Relaxed structures from a DFT study of the gas-phase reaction Si(CH3)3(NHSi(CH3)3) + Si(OH)(NH2)3 → Si(CH3)3(OSi(NH2)3) + Si(CH3)3(NH2); second reactant: a molecular model of a silanol on nitride, surface modeled: silicon nitride

They can include metastable forms and fragments. Learned potentials proposed many of the starting structures.

A free molecule (3 C, 15 H, 3 N, 1 O and 2 Si atoms, singlet), relaxed in ωB97X-D3(BJ):
24
pbc="F F F"
C 0.15 -2.872 -0.16
H 1.187 -3.137 0.101
H 0.045 -2.954 -1.253
H -0.519 -3.615 0.304
Si -0.26 -1.147 0.419
C -0.059 -1.027 2.273
H -0.697 -1.766 2.785
H -0.347 -0.028 2.636
H 0.984 -1.217 2.572
C -2.009 -0.691 -0.055
H -2.248 0.326 0.294
H -2.144 -0.723 -1.148
H -2.733 -1.386 0.4
O 0.803 -0.118 -0.312
Si 0.76 1.458 -0.75
N 2.308 1.713 -1.436
H 3.086 1.144 -1.145
H 2.598 2.623 -1.755
N 0.246 2.304 0.661
H 0.082 3.298 0.606
H 0.646 2.055 1.553
N -0.356 1.96 -1.943
H -1.338 2.043 -1.733
H -0.186 1.756 -2.914

The products' complex (6 C, 26 H, 4 N, 1 O and 3 Si atoms, singlet), relaxed in ωB97X-D3(BJ):
40
pbc="F F F"
C -1.979 1.115 -0.888
H -2.497 1.501 -1.781
H -0.902 1.086 -1.108
H -2.138 1.819 -0.057
Si -2.596 -0.597 -0.455
C -2.249 -1.737 -1.906
H -1.169 -1.798 -2.113
H -2.607 -2.759 -1.701
H -2.748 -1.382 -2.823
C -4.436 -0.588 -0.123
H -4.791 -1.587 0.179
H -4.69 0.119 0.682
H -4.998 -0.296 -1.026
N -1.813 -1.09 1.013
H -2.16 -1.908 1.492
Si 2.059 -0.558 -0.369
C 1.793 -2.404 -0.317
H 2.025 -2.808 0.681
H 2.434 -2.919 -1.051
H 0.745 -2.656 -0.549
C 3.817 -0.124 0.086
H 4.53 -0.602 -0.605
H 3.969 0.966 0.029
H 4.056 -0.453 1.109
C 1.682 0.092 -2.079
H 0.664 -0.176 -2.404
H 2.389 -0.33 -2.812
H 1.779 1.188 -2.11
N 1.218 2.752 0.462
H 1.36 3.689 0.808
H 0.625 2.766 -0.355
Si 0.999 1.488 1.615
N -0.428 1.344 2.537
H -1.173 0.725 2.245
H -0.729 2.067 3.168
N 2.272 1.75 2.725
H 3.198 1.997 2.416
H 2.275 1.276 3.614
O 1.016 0.098 0.731
H -0.801 -1.064 1.038

The reactants' complex (6 C, 26 H, 4 N, 1 O and 3 Si atoms, singlet), relaxed in ωB97X-D3(BJ):
40
pbc="F F F"
C 1.724 -2.911 -0.647
H 2.417 -2.388 -1.325
H 0.987 -3.445 -1.266
H 2.305 -3.662 -0.086
Si 0.89 -1.701 0.515
C -0.301 -2.63 1.616
H -0.808 -1.951 2.319
H 0.242 -3.387 2.204
H -1.072 -3.156 1.032
C 2.206 -0.85 1.536
H 1.759 -0.138 2.247
H 2.803 -1.581 2.105
H 2.895 -0.293 0.88
N 0.015 -0.472 -0.348
H 0.622 0.24 -0.75
Si -1.536 -0.596 -1.131
C -1.71 0.894 -2.25
H -1.724 1.822 -1.656
H -2.654 0.847 -2.815
H -0.886 0.953 -2.981
C -1.667 -2.169 -2.14
H -0.881 -2.215 -2.911
H -1.567 -3.063 -1.504
H -2.645 -2.229 -2.645
C -2.911 -0.574 0.134
H -3.893 -0.585 -0.368
H -2.854 0.334 0.754
H -2.869 -1.447 0.803
N 1.237 2.465 -0.785
H 2.093 2.869 -1.138
H 0.523 2.513 -1.499
Si 0.773 2.93 0.826
N 0.12 4.478 1.138
H 0.647 5.326 1.016
H -0.875 4.627 1.148
N 2.261 2.872 1.673
H 2.298 3.236 2.613
H 2.88 2.084 1.561
O -0.461 1.929 1.245
H -0.383 1.027 0.879
